Relaxed structures: P63/mmc Co(0001) on F-43m AlSb(111)B

12 cells of Co(0001) on 4 of AlSb(111)B, with [01-10] along [10-1]; the film is strained by +2.1% and +2.1% in the plane and −2.3% along its normal. The learned potential PET-MAD placed the film on the substrate, for up to three pairs of terminations. DFT then relaxed up to 6 Å on each side of the interface, with the rest of the substrate held and the rest of the film rigid, and the same atoms of each slab alone.

The interface (Al28Co72Sb28), relaxed in r2SCAN+rVV10:
128
Lattice="8.7189 0 0 4.3594 7.5508 0 0 0 48" pbc="T T F"
Sb 10.893 6.286 6.546
Al 10.906 4.044 8.241
Al 8.959 7.416 8.242
Al 12.836 7.406 8.231
Sb 2.177 1.254 8.766
Al 6.551 3.777 9.172
Sb 6.549 1.226 9.462
Sb 4.338 5.048 9.464
Sb 8.759 5.053 9.466
Al 2.179 1.258 11.73
Al 6.539 1.267 12.099
Al 4.367 5.029 12.1
Al 8.71 5.029 12.102
Sb 4.359 2.517 12.881
Sb 8.719 2.517 12.881
Sb 6.539 6.292 12.881
Sb 10.899 6.292 12.881
Al 4.359 2.517 15.55
Al 8.719 2.517 15.55
Al 6.539 6.292 15.55
Al 10.899 6.292 15.55
Sb 0 0 16.44
Sb 4.359 0 16.44
Sb 2.18 3.775 16.44
Sb 6.539 3.775 16.44
Al 0 0 19.11
Al 4.359 0 19.11
Al 2.18 3.775 19.11
Al 6.539 3.775 19.11
Sb 2.18 1.258 20
Sb 6.539 1.258 20
Sb 4.359 5.034 20
Sb 8.719 5.034 20
Al 2.18 1.258 22.669
Al 6.539 1.258 22.669
Al 4.359 5.034 22.669
Al 8.719 5.034 22.669
Sb 4.359 2.517 23.559
Sb 8.719 2.517 23.559
Sb 6.539 6.292 23.559
Sb 10.899 6.292 23.559
Al 4.319 2.537 26.166
Al 8.69 2.491 26.166
Al 6.553 6.293 26.167
Al 10.881 6.293 26.287
Sb 6.517 3.773 26.998
Sb 0.062 0.003 27.09
Sb 4.297 0.065 27.113
Sb 10.841 3.706 27.105
Sb 6.667 1.051 29.649
Sb 4.085 5.04 29.649
Al 1.031 0.031 29.692
Al 3.794 0.933 29.702
Al 1.652 2.805 29.698
Al 6.52 3.784 29.69
Sb 8.844 5.247 29.654
Co 5.101 1.248 31.749
Co 9.435 1.331 31.688
Co 2.965 2.474 31.684
Co 7.252 2.512 31.733
Co 5.073 3.776 31.73
Co 9.433 3.791 31.749
Co 7.263 5.026 31.735
Co 5.072 6.272 31.748
Co 7.186 7.51 31.684
Co 11.541 4.982 31.792
Co 9.429 6.375 31.792
Co 11.698 7.505 31.784
Co 1.414 0.016 33.643
Co 3.619 1.224 33.64
Co 1.473 2.527 33.639
Co 5.834 0.011 33.689
Co 7.991 1.274 33.662
Co 5.806 2.516 33.656
Co 3.633 3.751 33.663
Co 7.977 3.772 33.657
Co 5.803 5.024 33.656
Co 10.133 5.049 33.689
Co 3.619 6.253 33.687
Co 7.958 6.289 33.663
Co 9.437 1.25 35.702
Co 5.07 1.253 35.706
Co 2.898 2.505 35.702
Co 7.253 2.505 35.707
Co 5.073 3.769 35.708
Co 9.437 3.759 35.706
Co 7.26 5.024 35.708
Co 11.609 5.018 35.711
Co 5.083 6.285 35.705
Co 9.435 6.291 35.712
Co 7.254 7.542 35.702
Co 11.625 7.54 35.713
Co 3.624 1.248 37.65
Co 7.983 1.248 37.65
Co 5.804 2.507 37.65
Co 10.163 2.507 37.65
Co 3.624 3.765 37.65
Co 7.983 3.765 37.65
Co 5.804 5.024 37.65
Co 10.163 5.024 37.65
Co 7.983 6.282 37.65
Co 12.343 6.282 37.65
Co 5.804 7.54 37.65
Co 10.163 7.54 37.65
Co 5.077 1.248 39.606
Co 9.436 1.248 39.606
Co 2.897 2.507 39.606
Co 7.257 2.507 39.606
Co 5.077 3.765 39.606
Co 9.436 3.765 39.606
Co 7.257 5.024 39.606
Co 11.616 5.024 39.606
Co 5.077 6.282 39.606
Co 9.436 6.282 39.606
Co 7.257 7.54 39.606
Co 11.616 7.54 39.606
Co 3.624 1.248 41.562
Co 7.983 1.248 41.562
Co 5.804 2.507 41.562
Co 10.163 2.507 41.562
Co 3.624 3.765 41.562
Co 7.983 3.765 41.562
Co 5.804 5.024 41.562
Co 10.163 5.024 41.562
Co 7.983 6.282 41.562
Co 12.343 6.282 41.562
Co 5.804 7.54 41.562
Co 10.163 7.54 41.562

The strained slab of P63/mmc Co(0001) alone (Co72), relaxed in r2SCAN+rVV10:
72
Lattice="8.7189 0 0 4.3594 7.5508 0 0 0 23.04" pbc="T T F"
Co 5.074 1.251 6.626
Co 9.434 1.251 6.626
Co 2.895 2.51 6.626
Co 7.254 2.51 6.626
Co 5.074 3.768 6.626
Co 9.434 3.768 6.626
Co 7.254 5.027 6.626
Co 11.614 5.027 6.626
Co 5.074 6.285 6.626
Co 9.434 6.285 6.626
Co 7.254 7.544 6.626
Co 11.614 7.544 6.626
Co 3.62 1.254 8.519
Co 7.979 1.254 8.519
Co 5.8 2.512 8.519
Co 10.159 2.512 8.519
Co 3.62 3.771 8.519
Co 7.979 3.771 8.519
Co 5.8 5.029 8.519
Co 10.159 5.029 8.519
Co 7.979 6.288 8.519
Co 12.339 6.288 8.519
Co 5.8 7.546 8.519
Co 10.159 7.546 8.519
Co 5.075 1.25 10.557
Co 9.434 1.25 10.557
Co 2.895 2.509 10.557
Co 7.255 2.509 10.557
Co 5.075 3.767 10.557
Co 9.434 3.767 10.557
Co 7.255 5.026 10.557
Co 11.614 5.026 10.557
Co 5.075 6.284 10.557
Co 9.434 6.284 10.557
Co 7.255 7.543 10.557
Co 11.614 7.543 10.557
Co 3.62 1.253 12.498
Co 7.98 1.253 12.498
Co 5.8 2.512 12.498
Co 10.159 2.512 12.498
Co 3.62 3.77 12.498
Co 7.98 3.77 12.498
Co 5.8 5.029 12.498
Co 10.159 5.029 12.498
Co 7.98 6.287 12.498
Co 12.339 6.287 12.498
Co 5.8 7.545 12.498
Co 10.159 7.545 12.498
Co 5.073 1.253 14.454
Co 9.433 1.253 14.454
Co 2.894 2.512 14.454
Co 7.253 2.512 14.454
Co 5.073 3.77 14.454
Co 9.433 3.77 14.454
Co 7.253 5.029 14.454
Co 11.613 5.029 14.454
Co 5.073 6.287 14.454
Co 9.433 6.287 14.454
Co 7.253 7.545 14.454
Co 11.613 7.545 14.454
Co 3.62 1.253 16.41
Co 7.98 1.253 16.41
Co 5.8 2.512 16.41
Co 10.159 2.512 16.41
Co 3.62 3.77 16.41
Co 7.98 3.77 16.41
Co 5.8 5.029 16.41
Co 10.159 5.029 16.41
Co 7.98 6.287 16.41
Co 12.339 6.287 16.41
Co 5.8 7.545 16.41
Co 10.159 7.545 16.41

The interface (Al28Co72Sb28), relaxed in r2SCAN+rVV10:
128
Lattice="8.7189 0 0 4.3594 7.5508 0 0 0 48" pbc="T T F"
Sb 4.366 0.295 7.167
Al 8.725 2.696 7.209
Sb 2.45 3.615 7.166
Sb 6.287 3.62 7.168
Al 6.704 6.192 7.207
Al 10.739 6.187 7.214
Sb 4.363 7.543 7.3
Al 4.37 0.004 9.854
Al 2.187 3.78 9.852
Al 6.548 3.781 9.852
Al 0.009 0.005 10.008
Sb 2.207 1.273 10.817
Sb 6.532 1.274 10.816
Sb 4.367 5.019 10.816
Sb 8.728 5.04 10.794
Al 2.18 1.258 13.471
Al 6.539 1.258 13.471
Al 4.359 5.034 13.471
Al 8.719 5.034 13.471
Sb 4.359 2.517 14.361
Sb 8.719 2.517 14.361
Sb 6.539 6.292 14.361
Sb 10.899 6.292 14.361
Al 4.359 2.517 17.03
Al 8.719 2.517 17.03
Al 6.539 6.292 17.03
Al 10.899 6.292 17.03
Sb 0 0 17.92
Sb 4.359 0 17.92
Sb 2.18 3.775 17.92
Sb 6.539 3.775 17.92
Al 0 0 20.59
Al 4.359 0 20.59
Al 2.18 3.775 20.59
Al 6.539 3.775 20.59
Sb 2.18 1.258 21.48
Sb 6.539 1.258 21.48
Sb 4.359 5.034 21.48
Sb 8.719 5.034 21.48
Al 2.18 1.258 24.149
Al 6.539 1.258 24.149
Al 4.359 5.034 24.149
Al 8.719 5.034 24.149
Sb 4.332 2.506 25.029
Sb 8.744 2.514 24.959
Sb 6.541 6.291 25.004
Sb 10.904 6.305 25.093
Sb 6.528 4.473 27.381
Al 8.794 2.835 27.57
Al 4.368 2.763 27.698
Al 10.893 6.448 27.79
Sb 4.393 0.221 28.735
Sb 8.618 0.36 28.76
Sb 10.915 3.96 28.763
Al 6.488 6.359 29.185
Al 6.665 2.377 29.288
Co 1.236 0.137 31.083
Co 5.643 0.221 31.074
Co 3.42 1.434 31.117
Co 7.821 1.393 31.116
Co 9.957 2.688 31.065
Co 3.427 3.931 31.111
Co 7.747 3.961 31.1
Co 5.606 5.121 31.149
Co 9.965 5.201 31.071
Co 12.154 6.427 31.097
Co 7.875 6.49 31.112
Co 5.534 2.698 31.266
Co 8.518 0.135 33.029
Co 4.18 0.194 33.033
Co 1.956 1.417 32.995
Co 8.514 2.685 33.007
Co 10.672 3.936 33.011
Co 4.141 5.188 33.03
Co 8.522 5.196 33.008
Co 10.686 6.449 32.991
Co 6.358 6.46 33.013
Co 6.369 1.408 33.06
Co 4.1 2.688 33.078
Co 6.361 3.938 33.081
Co 5.601 0.147 35.074
Co 1.243 0.15 35.063
Co 3.418 1.398 35.07
Co 7.791 1.418 35.074
Co 5.594 2.665 35.079
Co 9.969 2.668 35.064
Co 3.418 3.934 35.077
Co 7.789 3.926 35.077
Co 5.597 5.191 35.072
Co 9.964 5.183 35.06
Co 7.784 6.438 35.059
Co 12.138 6.448 35.061
Co 4.149 0.15 37.014
Co 8.509 0.15 37.014
Co 1.97 1.408 37.014
Co 6.329 1.408 37.014
Co 4.149 2.667 37.014
Co 8.509 2.667 37.014
Co 6.329 3.925 37.014
Co 10.689 3.925 37.014
Co 4.149 5.184 37.014
Co 8.509 5.184 37.014
Co 6.329 6.442 37.014
Co 10.689 6.442 37.014
Co 1.243 0.15 38.97
Co 5.603 0.15 38.97
Co 3.423 1.408 38.97
Co 7.782 1.408 38.97
Co 5.603 2.667 38.97
Co 9.962 2.667 38.97
Co 3.423 3.925 38.97
Co 7.782 3.925 38.97
Co 5.603 5.184 38.97
Co 9.962 5.184 38.97
Co 7.782 6.442 38.97
Co 12.142 6.442 38.97
Co 4.149 0.15 40.926
Co 8.509 0.15 40.926
Co 1.97 1.408 40.926
Co 6.329 1.408 40.926
Co 4.149 2.667 40.926
Co 8.509 2.667 40.926
Co 6.329 3.925 40.926
Co 10.689 3.925 40.926
Co 4.149 5.184 40.926
Co 8.509 5.184 40.926
Co 6.329 6.442 40.926
Co 10.689 6.442 40.926
